Relaxed structures from a DFT study of the Σ11 (332)[1-10] symmetric tilt grain boundary in diamond-cubic Ge

They can include metastable forms and reference structures, such as a clean host or a free molecule. Learned potentials proposed many of the starting structures, and made any amorphous part.

One form of the boundary (Ge100), relaxed in r2SCAN:
100
Lattice="4.014 0 0 0 18.8274 0 0 0 30.3361" pbc="T T T"
Ge 2.007 12.635 0.08
Ge 0 1.998 0.372
Ge 0 16.03 0.491
Ge 2.007 0.7 0.913
Ge 2.007 5.365 1.243
Ge 0 4.049 1.753
Ge 0 8.713 2.084
Ge 2.007 12.211 2.506
Ge 2.007 7.415 2.624
Ge 0 15.606 2.916
Ge 0 10.95 3.187
Ge 2.007 0.297 3.333
Ge 2.007 14.362 3.646
Ge 0 17.851 3.85
Ge 0 3.597 4.174
Ge 2.007 2.32 4.774
Ge 2.007 6.98 5.042
Ge 0 5.629 5.553
Ge 0 10.569 5.661
Ge 2.007 9.227 6.14
Ge 2.007 13.962 6.095
Ge 0 17.43 6.194
Ge 0 12.775 6.917
Ge 2.007 16.249 6.875
Ge 2.007 1.8 7.223
Ge 0 0.515 7.684
Ge 0 5.009 7.949
Ge 2.007 8.544 8.463
Ge 2.007 3.77 8.685
Ge 0 7.215 8.901
Ge 2.007 16.628 9.264
Ge 0 13.184 9.479
Ge 0 17.958 9.701
Ge 2.007 14.423 10.216
Ge 2.007 9.929 10.48
Ge 0 11.214 10.942
Ge 2.007 3.361 11.248
Ge 0 6.835 11.29
Ge 2.007 8.016 11.97
Ge 0 18.641 12.025
Ge 0 4.548 12.07
Ge 2.007 1.155 12.504
Ge 2.007 15.043 12.612
Ge 0 16.393 13.123
Ge 0 11.734 13.391
Ge 2.007 13.011 13.99
Ge 2.007 8.437 14.315
Ge 0 4.948 14.518
Ge 0 9.711 14.832
Ge 2.007 1.536 14.978
Ge 2.007 6.192 15.248
Ge 0 16.829 15.54
Ge 0 2.798 15.659
Ge 2.007 18.127 16.081
Ge 2.007 13.463 16.411
Ge 0 14.778 16.921
Ge 0 10.114 17.252
Ge 2.007 6.616 17.674
Ge 2.007 11.412 17.793
Ge 0 3.221 18.084
Ge 0 7.877 18.355
Ge 2.007 18.53 18.501
Ge 2.007 4.466 18.814
Ge 0 0.977 19.018
Ge 0 15.231 19.342
Ge 2.007 16.507 19.942
Ge 2.007 11.848 20.21
Ge 0 13.198 20.721
Ge 0 8.258 20.829
Ge 2.007 4.866 21.263
Ge 2.007 9.6 21.308
Ge 0 1.397 21.362
Ge 2.007 2.579 22.043
Ge 0 6.053 22.085
Ge 2.007 17.027 22.391
Ge 0 18.312 22.852
Ge 0 13.818 23.117
Ge 2.007 10.283 23.631
Ge 2.007 15.057 23.853
Ge 0 11.613 24.069
Ge 2.007 2.199 24.432
Ge 0 5.643 24.647
Ge 0 0.869 24.869
Ge 2.007 4.405 25.384
Ge 2.007 8.899 25.648
Ge 0 7.614 26.11
Ge 2.007 15.466 26.416
Ge 0 11.992 26.458
Ge 2.007 10.811 27.138
Ge 0 0.187 27.193
Ge 0 14.279 27.238
Ge 2.007 17.672 27.672
Ge 2.007 3.784 27.78
Ge 0 2.434 28.291
Ge 0 7.093 28.559
Ge 2.007 5.817 29.158
Ge 2.007 10.39 29.483
Ge 0 13.879 29.686
Ge 0 9.117 30
Ge 2.007 17.291 30.146

One form of the boundary (Ge100), relaxed in r2SCAN:
100
Lattice="4.014 0 0 0 18.8274 0 0 0 30.559" pbc="T T T"
Ge 2.007 18.633 0.533
Ge 2.007 13.893 0.652
Ge 0 17.348 1.022
Ge 0 3.146 1.286
Ge 2.007 1.889 1.906
Ge 2.007 6.58 1.895
Ge 0 10.125 2.351
Ge 0 5.27 2.501
Ge 2.007 8.823 2.86
Ge 2.007 13.465 3.178
Ge 0 16.948 3.38
Ge 0 12.149 3.825
Ge 2.007 15.762 4.102
Ge 2.007 1.449 4.363
Ge 0 0.137 4.777
Ge 0 4.752 4.923
Ge 2.007 8.232 5.172
Ge 2.007 3.55 5.7
Ge 0 7.001 5.765
Ge 0 11.375 6.283
Ge 2.007 16.351 6.493
Ge 2.007 10.048 6.761
Ge 0 17.752 6.892
Ge 0 13.069 8.043
Ge 2.007 14.462 7.958
Ge 0 7.134 8.179
Ge 2.007 3.6 8.288
Ge 2.007 8.457 8.698
Ge 0 0.07 9.096
Ge 0 4.854 9.063
Ge 2.007 1.44 9.581
Ge 2.007 15.578 10.087
Ge 0 12.343 10.479
Ge 0 16.881 10.502
Ge 2.007 8.875 11.094
Ge 2.007 13.497 11.306
Ge 0 5.315 11.5
Ge 0 10.155 11.658
Ge 2.007 1.917 12.092
Ge 2.007 6.614 12.133
Ge 0 3.213 12.754
Ge 0 17.342 12.878
Ge 2.007 18.621 13.397
Ge 2.007 13.943 13.662
Ge 0 10.54 14.112
Ge 0 15.247 14.165
Ge 2.007 7.019 14.589
Ge 2.007 11.796 14.781
Ge 0 3.663 15.215
Ge 0 8.302 15.191
Ge 2.007 0.194 15.812
Ge 2.007 4.934 15.931
Ge 0 1.479 16.302
Ge 0 15.681 16.565
Ge 2.007 12.248 17.174
Ge 2.007 16.938 17.186
Ge 0 8.702 17.631
Ge 0 13.557 17.781
Ge 2.007 10.005 18.139
Ge 2.007 5.362 18.458
Ge 0 1.879 18.659
Ge 0 6.679 19.104
Ge 2.007 3.066 19.381
Ge 2.007 17.378 19.642
Ge 0 18.691 20.057
Ge 0 14.075 20.202
Ge 2.007 10.596 20.451
Ge 0 11.827 21.045
Ge 2.007 15.278 20.979
Ge 0 7.453 21.562
Ge 2.007 2.476 21.772
Ge 2.007 8.779 22.041
Ge 0 1.076 22.172
Ge 2.007 4.365 23.237
Ge 0 5.758 23.322
Ge 0 11.693 23.458
Ge 2.007 15.227 23.567
Ge 2.007 10.37 23.978
Ge 0 13.974 24.343
Ge 0 18.757 24.375
Ge 2.007 17.388 24.86
Ge 2.007 3.249 25.366
Ge 0 1.946 25.782
Ge 0 6.485 25.759
Ge 2.007 9.953 26.374
Ge 2.007 5.33 26.585
Ge 0 13.512 26.779
Ge 0 8.672 26.938
Ge 2.007 12.213 27.413
Ge 2.007 16.91 27.372
Ge 0 15.615 28.033
Ge 0 1.485 28.157
Ge 2.007 0.207 28.676
Ge 2.007 4.884 28.941
Ge 0 3.58 29.445
Ge 0 8.287 29.392
Ge 2.007 11.809 29.868
Ge 2.007 7.031 30.061
Ge 0 10.525 30.471
Ge 0 15.164 30.494

One form of the boundary (Ge104), relaxed in r2SCAN:
104
Lattice="4.014 0 0 0 18.8274 0 0 0 31.5901" pbc="T T T"
Ge 2.007 13.126 0.145
Ge 2.007 17.92 0.176
Ge 0 2.643 0.536
Ge 0 16.59 0.733
Ge 2.007 6.075 0.944
Ge 2.007 1.336 1.159
Ge 0 4.843 1.647
Ge 0 9.46 1.69
Ge 2.007 8.181 2.214
Ge 2.007 12.743 2.573
Ge 0 16.145 3.144
Ge 0 11.489 3.169
Ge 2.007 0.896 3.558
Ge 2.007 14.863 3.835
Ge 0 4.457 4.086
Ge 0 18.385 4.122
Ge 2.007 3.149 4.567
Ge 2.007 7.814 4.626
Ge 0 6.607 5.343
Ge 0 11.104 5.654
Ge 2.007 9.803 6.097
Ge 2.007 14.407 6.326
Ge 0 17.855 6.491
Ge 2.007 2.549 6.874
Ge 0 13.151 7.094
Ge 2.007 16.663 7.259
Ge 0 1.258 7.356
Ge 0 7.172 7.783
Ge 2.007 8.535 8.204
Ge 2.007 4.021 8.794
Ge 0 5.276 9.241
Ge 0 1.003 9.733
Ge 2.007 16.448 9.729
Ge 0 12.917 9.768
Ge 2.007 2.184 10.34
Ge 0 17.582 10.543
Ge 2.007 9.358 10.574
Ge 2.007 14.147 10.587
Ge 0 10.714 11.076
Ge 0 5.978 11.577
Ge 2.007 7.309 12.033
Ge 2.007 2.703 12.632
Ge 0 18.015 12.94
Ge 0 4.001 13.049
Ge 2.007 14.528 13.104
Ge 2.007 0.463 13.586
Ge 0 11.097 13.614
Ge 0 15.764 13.884
Ge 2.007 12.363 14.275
Ge 2.007 7.724 14.479
Ge 0 9.007 15.013
Ge 0 4.426 15.412
Ge 2.007 5.702 15.94
Ge 2.007 0.907 15.971
Ge 0 16.184 16.331
Ge 0 2.237 16.529
Ge 2.007 12.752 16.739
Ge 2.007 17.491 16.954
Ge 0 13.984 17.442
Ge 0 9.368 17.485
Ge 2.007 10.646 18.009
Ge 2.007 6.084 18.368
Ge 0 2.682 18.939
Ge 0 7.338 18.964
Ge 2.007 17.932 19.353
Ge 2.007 3.964 19.63
Ge 0 0.442 19.917
Ge 0 14.37 19.881
Ge 2.007 11.013 20.421
Ge 2.007 15.679 20.362
Ge 0 12.22 21.138
Ge 0 7.724 21.449
Ge 2.007 9.024 21.892
Ge 2.007 4.42 22.122
Ge 0 0.972 22.286
Ge 2.007 16.279 22.669
Ge 0 5.677 22.889
Ge 2.007 2.164 23.054
Ge 0 17.57 23.152
Ge 0 11.655 23.578
Ge 2.007 10.292 23.999
Ge 2.007 14.807 24.589
Ge 0 13.551 25.036
Ge 2.007 2.379 25.524
Ge 0 17.825 25.528
Ge 0 5.911 25.563
Ge 2.007 16.644 26.135
Ge 0 1.245 26.338
Ge 2.007 4.681 26.382
Ge 2.007 9.469 26.369
Ge 0 8.113 26.871
Ge 0 12.849 27.373
Ge 2.007 11.518 27.828
Ge 2.007 16.125 28.427
Ge 0 0.813 28.735
Ge 0 14.826 28.844
Ge 2.007 4.3 28.899
Ge 0 7.731 29.409
Ge 2.007 18.365 29.381
Ge 0 3.063 29.679
Ge 2.007 6.464 30.07
Ge 2.007 11.103 30.274
Ge 0 9.821 30.808
Ge 0 14.401 31.207

The cleaved cell (Ge100), relaxed in r2SCAN with forces of up to 0.26 eV/Å left:
100
Lattice="4.014 0 0 0 18.8274 0 0 0 43.3361" pbc="T T F"
Ge 2.008 3.027 6.663
Ge 2.008 8.019 7.219
Ge 0.001 6.576 7.425
Ge 0.001 4.182 7.639
Ge 2.008 14.99 7.75
Ge 0.001 18.516 8.24
Ge 2.008 1.102 8.263
Ge 0.001 16.151 8.716
Ge 2.008 13.157 9.427
Ge 0.001 11.803 9.501
Ge 2.008 8.373 9.668
Ge 0.001 5.014 10.062
Ge 0.001 9.588 10.441
Ge 2.008 1.524 10.721
Ge 2.008 6.24 10.848
Ge 0.001 16.872 11.113
Ge 0.001 2.861 11.288
Ge 2.008 18.123 11.775
Ge 2.008 13.432 11.954
Ge 0.001 14.787 12.497
Ge 0.001 10.027 12.863
Ge 2.008 6.615 13.279
Ge 2.008 11.378 13.341
Ge 0.001 3.24 13.722
Ge 0.001 7.837 14.02
Ge 2.008 18.519 14.173
Ge 2.008 4.479 14.45
Ge 0.001 0.985 14.649
Ge 0.001 15.229 14.939
Ge 2.008 16.494 15.587
Ge 2.008 11.826 15.773
Ge 0.001 13.184 16.299
Ge 0.001 8.239 16.474
Ge 2.008 4.873 16.897
Ge 2.008 9.596 16.911
Ge 0.001 1.412 16.989
Ge 2.008 2.586 17.674
Ge 0.001 6.041 17.735
Ge 2.008 17.028 18.027
Ge 0.001 18.322 18.481
Ge 0.001 13.815 18.699
Ge 2.008 10.292 19.222
Ge 2.008 15.044 19.46
Ge 0.001 11.615 19.662
Ge 2.008 2.202 20.058
Ge 0.001 5.616 20.296
Ge 0.001 0.885 20.502
Ge 2.008 4.385 21.051
Ge 2.008 8.894 21.232
Ge 0.001 7.608 21.718
Ge 0.001 11.997 22.047
Ge 2.008 15.462 22.026
Ge 2.008 10.813 22.71
Ge 0.001 0.192 22.818
Ge 0.001 14.279 22.843
Ge 2.008 17.675 23.275
Ge 2.008 3.746 23.447
Ge 0.001 2.4 23.996
Ge 0.001 7.072 24.162
Ge 2.008 5.796 24.785
Ge 2.008 10.386 25.042
Ge 0.001 13.89 25.288
Ge 0.001 9.113 25.559
Ge 2.008 17.308 25.738
Ge 2.008 12.625 25.98
Ge 0.001 1.958 26.438
Ge 0.001 16.061 26.405
Ge 2.008 0.64 26.986
Ge 2.008 5.34 27.205
Ge 0.001 4.041 27.792
Ge 0.001 8.714 27.961
Ge 2.008 12.2 28.391
Ge 2.008 7.42 28.511
Ge 0.001 15.654 28.809
Ge 0.001 10.927 29.07
Ge 2.008 0.232 29.434
Ge 2.008 14.397 29.433
Ge 0.001 17.767 30.028
Ge 0.001 3.593 30.235
Ge 2.008 2.278 30.828
Ge 2.008 6.999 30.912
Ge 0.001 10.554 31.534
Ge 0.001 5.722 31.571
Ge 2.008 13.944 31.805
Ge 2.008 9.199 32.014
Ge 0.001 17.317 32.433
Ge 0.001 12.789 32.613
Ge 2.008 16.044 33.058
Ge 2.008 1.845 33.262
Ge 0.001 0.47 33.82
Ge 0.001 4.815 33.957
Ge 2.008 8.534 34.4
Ge 0.001 7.155 34.467
Ge 2.008 3.668 34.909
Ge 0.001 13.36 35.057
Ge 2.008 14.799 35.309
Ge 2.008 10.721 35.518
Ge 2.008 17.139 35.794
Ge 0.001 18.525 36.197
Ge 0.001 11.45 36.673
